Relaxed surfaces of Ti3ZnN (Cmcm)

Miller indices refer to the conventional cell with roughly a = 3.1 Å, b = 10.6 Å, c = 8.3 Å. A slab's termination, or an adsorbate's site, needn't be the most stable one. Unless it was free, the lattice is the bulk crystal's, which may come from another functional.

A (010) slab (4 N, 12 Ti and 4 Zn atoms), relaxed in RPBE:
20
Lattice="3.0956 0 0 0 8.4078 0 0 0 25.4083" pbc="T T F"
Zn 0 2.102 7.374
Ti 0 4.668 8.722
Ti 0 7.944 8.722
Ti 1.548 2.102 9.542
N 1.548 4.229 9.983
N 1.548 8.383 9.983
Ti 1.548 6.306 10.501
Ti 0 0.338 11.317
Ti 0 3.865 11.317
Zn 1.548 2.102 12.699
Zn 0 6.306 12.709
Ti 1.548 4.542 14.091
Ti 1.548 8.069 14.091
Ti 0 2.102 14.907
N 0 0.025 15.425
N 0 4.179 15.425
Ti 0 6.306 15.867
Ti 1.548 0.464 16.686
Ti 1.548 3.74 16.686
Zn 1.548 6.306 18.034

A (010) slab with CO added as an adsorbate (1 C, 8 N, 1 O, 24 Ti and 8 Zn atoms), relaxed in RPBE with the first 20 atoms held:
42
Lattice="6.1913 0 0 0 8.4078 0 0 0 25.4083" pbc="T T F"
Zn 0 2.102 6.124
Zn 3.096 2.102 6.124
Ti 0 4.668 7.472
Ti 3.096 4.668 7.472
Ti 0 7.944 7.472
Ti 3.096 7.944 7.472
Ti 1.548 2.102 8.292
Ti 4.643 2.102 8.292
N 1.548 4.229 8.733
N 4.643 4.229 8.733
N 1.548 8.383 8.733
N 4.643 8.383 8.733
Ti 1.548 6.306 9.251
Ti 4.643 6.306 9.251
Ti 0 0.338 10.067
Ti 3.096 0.338 10.067
Ti 0 3.865 10.067
Ti 3.096 3.865 10.067
Zn 0 6.306 11.459
Zn 3.096 6.306 11.459
Zn 1.561 2.102 11.443
Zn 4.633 2.102 11.447
Ti 1.565 4.542 12.836
Ti 4.624 4.549 12.827
Ti 1.565 8.071 12.836
Ti 4.624 8.063 12.826
Ti 0.017 2.102 13.636
Ti 3.088 2.103 13.668
N 0.007 4.224 14.117
N 0.007 8.389 14.117
N 3.084 0.035 14.212
N 3.084 4.17 14.212
Ti 0.005 6.306 14.6
Ti 3.089 6.306 14.63
Ti 4.74 0.523 15.436
Ti 4.741 3.682 15.437
Ti 1.469 0.586 15.49
Ti 1.47 3.62 15.49
C 6.088 2.102 16.108
O 1.144 2.103 16.814
Zn 1.538 6.307 16.764
Zn 4.648 6.307 16.761
